Relaxed structures: Fm-3m Al(111) on Pm-3n Mo3Ga(110)

10 cells of Al(111) on 2 of Mo3Ga(110), with [1-21] along [001]; the film is strained by +1.3% and −0.7% in the plane and +0.0% along its normal. The learned potential PET-MAD placed the film on the substrate, for up to three pairs of terminations. DFT then relaxed up to 6 Å on each side of the interface, with the rest of the substrate held and the rest of the film rigid, and the same atoms of each slab alone.

The interface (Al60Ga16Mo48), relaxed in r2SCAN+rVV10:
124
Lattice="4.9352 0 0 0 13.9587 0 0 0 40.32" pbc="T T F"
Ga 2.467 3.519 6.98
Ga 0.009 6.951 6.977
Ga 2.467 10.498 6.98
Ga 0.009 13.93 6.977
Mo 4.933 4.271 7.768
Mo 2.474 6.199 7.773
Mo 4.933 11.25 7.768
Mo 2.474 13.178 7.773
Mo 1.235 1.746 8.673
Mo 3.706 1.745 8.672
Mo 1.235 8.725 8.673
Mo 3.706 8.725 8.672
Mo 2.47 4.431 9.48
Mo 0.003 6.039 9.477
Mo 2.47 11.41 9.48
Mo 0.003 13.018 9.477
Ga 2.471 0.002 10.368
Ga 0.003 3.489 10.368
Ga 2.471 6.981 10.368
Ga 0.003 10.469 10.368
Mo 0.001 0.881 11.218
Mo 2.47 2.61 11.22
Mo 0.001 7.86 11.218
Mo 2.47 9.589 11.22
Mo 1.234 5.234 12.089
Mo 3.701 5.234 12.089
Mo 1.234 12.214 12.089
Mo 3.701 12.214 12.089
Mo 2.468 0.872 12.962
Mo 0 2.617 12.962
Mo 2.468 7.852 12.962
Mo 0 9.597 12.962
Ga 0 0 13.834
Ga 2.468 3.49 13.834
Ga 0 6.979 13.834
Ga 2.468 10.469 13.834
Mo 4.934 4.371 14.71
Mo 2.466 6.099 14.703
Mo 0.002 11.349 14.699
Mo 2.47 13.078 14.707
Mo 1.233 1.746 15.582
Mo 3.701 1.746 15.583
Mo 1.235 8.723 15.573
Mo 3.702 8.724 15.571
Mo 2.475 11.355 16.45
Mo 2.464 4.384 16.459
Mo 4.93 6.095 16.455
Mo 0.003 13.067 16.453
Ga 4.934 3.504 17.326
Ga 2.463 6.999 17.303
Ga 0.009 10.457 17.291
Ga 2.467 13.947 17.324
Mo 0 0.891 18.156
Mo 2.463 2.595 18.161
Mo 4.932 7.86 18.18
Mo 2.474 9.595 18.176
Mo 3.712 12.169 19.044
Mo 1.208 5.3 19.07
Mo 3.692 5.283 19.061
Mo 1.259 12.159 19.062
Mo 2.465 0.84 19.942
Mo 4.916 2.635 19.928
Mo 2.423 7.872 19.916
Mo 0.059 9.604 19.887
Al 2.44 3.531 20.649
Al 0.003 13.904 20.652
Al 4.833 7.097 20.811
Al 2.59 10.388 20.801
Al 0.006 4.556 21.637
Al 2.45 6.039 21.672
Al 0.1 11.386 21.705
Al 2.534 12.905 21.684
Al 1.2 1.746 22.159
Al 3.663 1.773 22.153
Al 1.409 8.637 22.349
Al 2.244 10.965 23.803
Al 4.789 6.831 23.857
Al 4.737 12.434 24.111
Al 4.787 4.053 24.235
Al 2.303 5.542 24.228
Al 4.668 9.617 24.191
Al 2.305 13.812 24.24
Al 2.349 2.754 24.283
Al 4.819 1.217 24.365
Al 1.462 1.274 26.491
Al 3.929 2.67 26.491
Al 1.462 4.065 26.491
Al 3.929 5.461 26.491
Al 1.462 6.857 26.491
Al 3.929 8.253 26.491
Al 1.462 9.649 26.491
Al 3.929 11.045 26.491
Al 1.462 12.441 26.491
Al 3.929 13.836 26.491
Al 3.107 1.274 28.787
Al 0.639 2.67 28.787
Al 3.107 4.065 28.787
Al 0.639 5.461 28.787
Al 3.107 6.857 28.787
Al 0.639 8.253 28.787
Al 3.107 9.649 28.787
Al 0.639 11.045 28.787
Al 3.107 12.441 28.787
Al 0.639 13.836 28.787
Al 4.744 1.269 31.078
Al 2.276 2.665 31.078
Al 4.744 4.061 31.078
Al 2.276 5.457 31.078
Al 4.744 6.853 31.078
Al 2.276 8.248 31.078
Al 4.744 9.644 31.078
Al 2.276 11.04 31.078
Al 4.744 12.436 31.078
Al 2.276 13.832 31.078
Al 1.446 1.263 33.393
Al 3.914 2.659 33.393
Al 1.446 4.055 33.393
Al 3.914 5.451 33.393
Al 1.446 6.847 33.393
Al 3.914 8.243 33.393
Al 1.446 9.639 33.393
Al 3.914 11.034 33.393
Al 1.446 12.43 33.393
Al 3.914 13.826 33.393

The strained slab of Fm-3m Al(111) alone (Al60), relaxed in r2SCAN+rVV10:
60
Lattice="4.9352 0 0 0 13.9587 0 0 0 25.6" pbc="T T F"
Al 3.133 1.288 7.039
Al 0.665 2.683 7.039
Al 3.133 4.079 7.039
Al 0.665 5.475 7.039
Al 3.133 6.871 7.039
Al 0.665 8.267 7.039
Al 3.133 9.663 7.039
Al 0.665 11.059 7.039
Al 3.133 12.454 7.039
Al 0.665 13.85 7.039
Al 4.771 1.288 9.375
Al 2.304 2.684 9.375
Al 4.771 4.08 9.375
Al 2.304 5.475 9.375
Al 4.771 6.871 9.375
Al 2.304 8.267 9.375
Al 4.771 9.663 9.375
Al 2.304 11.059 9.375
Al 4.771 12.455 9.375
Al 2.304 13.851 9.375
Al 1.474 1.287 11.652
Al 3.941 2.683 11.652
Al 1.474 4.079 11.652
Al 3.941 5.475 11.652
Al 1.474 6.871 11.652
Al 3.941 8.267 11.652
Al 1.474 9.662 11.652
Al 3.941 11.058 11.652
Al 1.474 12.454 11.652
Al 3.941 13.85 11.652
Al 3.119 1.287 13.948
Al 0.651 2.683 13.948
Al 3.119 4.079 13.948
Al 0.651 5.475 13.948
Al 3.119 6.871 13.948
Al 0.651 8.267 13.948
Al 3.119 9.662 13.948
Al 0.651 11.058 13.948
Al 3.119 12.454 13.948
Al 0.651 13.85 13.948
Al 4.755 1.283 16.24
Al 2.288 2.679 16.24
Al 4.755 4.074 16.24
Al 2.288 5.47 16.24
Al 4.755 6.866 16.24
Al 2.288 8.262 16.24
Al 4.755 9.658 16.24
Al 2.288 11.054 16.24
Al 4.755 12.45 16.24
Al 2.288 13.846 16.24
Al 1.458 1.277 18.555
Al 3.926 2.673 18.555
Al 1.458 4.069 18.555
Al 3.926 5.464 18.555
Al 1.458 6.86 18.555
Al 3.926 8.256 18.555
Al 1.458 9.652 18.555
Al 3.926 11.048 18.555
Al 1.458 12.444 18.555
Al 3.926 13.84 18.555

The interface (Al60Ga16Mo48), relaxed in r2SCAN+rVV10:
124
Lattice="4.9352 0 0 0 13.9587 0 0 0 40.32" pbc="T T F"
Ga 0.004 6.944 6.876
Ga 0.004 13.924 6.876
Mo 2.47 6.276 7.744
Mo 2.47 13.255 7.744
Mo 0.009 4.324 7.773
Mo 0.009 11.304 7.773
Mo 3.719 1.7 8.645
Mo 3.719 8.68 8.645
Mo 1.218 1.7 8.65
Mo 1.218 8.679 8.65
Mo 2.466 4.39 9.269
Mo 2.466 11.369 9.269
Mo 0 6.036 9.41
Mo 0 13.015 9.41
Ga 0 3.481 10.309
Ga 2.469 6.954 10.33
Ga 0 10.46 10.309
Ga 2.469 13.933 10.33
Mo 2.468 2.626 11.134
Mo 2.468 9.605 11.134
Mo 0.001 0.882 11.168
Mo 0.001 7.862 11.168
Mo 1.235 5.224 12.03
Mo 3.698 5.224 12.031
Mo 1.235 12.203 12.03
Mo 3.698 12.204 12.031
Mo 2.468 0.872 12.891
Mo 0 2.617 12.891
Mo 2.468 7.852 12.891
Mo 0 9.597 12.891
Ga 0 0 13.763
Ga 2.468 3.49 13.763
Ga 0 6.979 13.763
Ga 2.468 10.469 13.763
Mo 0 4.362 14.636
Mo 2.468 6.107 14.636
Mo 0 11.342 14.636
Mo 2.468 13.086 14.636
Mo 1.233 1.742 15.51
Mo 3.7 1.742 15.51
Mo 1.234 8.724 15.504
Mo 3.702 8.724 15.504
Mo 2.466 4.377 16.381
Mo 4.934 6.087 16.383
Mo 2.468 11.358 16.379
Mo 4.934 13.067 16.387
Ga 4.934 3.481 17.241
Ga 2.466 6.994 17.239
Ga 4.934 10.464 17.236
Ga 2.466 0.011 17.252
Mo 4.932 0.895 18.106
Mo 2.463 2.596 18.097
Mo 0 7.873 18.089
Mo 2.468 9.583 18.087
Mo 1.226 5.249 18.955
Mo 3.707 5.249 18.95
Mo 1.232 12.217 18.959
Mo 3.706 12.22 18.964
Mo 2.46 0.854 19.897
Mo 4.924 2.639 19.878
Mo 2.473 7.831 19.871
Mo 0.007 9.614 19.864
Ga 2.474 3.534 20.589
Al 0.002 6.958 20.628
Ga 2.471 10.495 20.617
Al 0.013 13.931 20.624
Al 4.922 4.513 21.647
Al 2.465 6.002 21.652
Al 0.004 11.437 21.659
Al 2.471 12.927 21.651
Al 1.257 8.71 22.141
Al 3.725 8.764 22.14
Al 3.654 1.669 22.163
Al 1.187 1.896 22.161
Al 0.042 6.573 23.632
Al 2.517 10.867 23.725
Al 2.529 5.249 24.238
Al 0.069 12.216 24.225
Al 0.054 3.849 24.307
Al 2.527 13.604 24.313
Al 0.054 1.002 24.382
Al 2.519 2.491 24.394
Al 2.527 7.99 24.409
Al 0.06 9.461 24.415
Al 1.702 1.051 26.608
Al 4.169 2.447 26.608
Al 1.702 3.843 26.608
Al 4.169 5.239 26.608
Al 1.702 6.634 26.608
Al 4.169 8.03 26.608
Al 1.702 9.426 26.608
Al 4.169 10.822 26.608
Al 1.702 12.218 26.608
Al 4.169 13.614 26.608
Al 3.347 1.051 28.904
Al 0.879 2.447 28.904
Al 3.347 3.843 28.904
Al 0.879 5.239 28.904
Al 3.347 6.634 28.904
Al 0.879 8.03 28.904
Al 3.347 9.426 28.904
Al 0.879 10.822 28.904
Al 3.347 12.218 28.904
Al 0.879 13.614 28.904
Al 0.048 1.046 31.195
Al 2.516 2.442 31.195
Al 0.048 3.838 31.195
Al 2.516 5.234 31.195
Al 0.048 6.63 31.195
Al 2.516 8.026 31.195
Al 0.048 9.422 31.195
Al 2.516 10.817 31.195
Al 0.048 12.213 31.195
Al 2.516 13.609 31.195
Al 1.686 1.04 33.51
Al 4.154 2.436 33.51
Al 1.686 3.832 33.51
Al 4.154 5.228 33.51
Al 1.686 6.624 33.51
Al 4.154 8.02 33.51
Al 1.686 9.416 33.51
Al 4.154 10.812 33.51
Al 1.686 12.207 33.51
Al 4.154 13.603 33.51
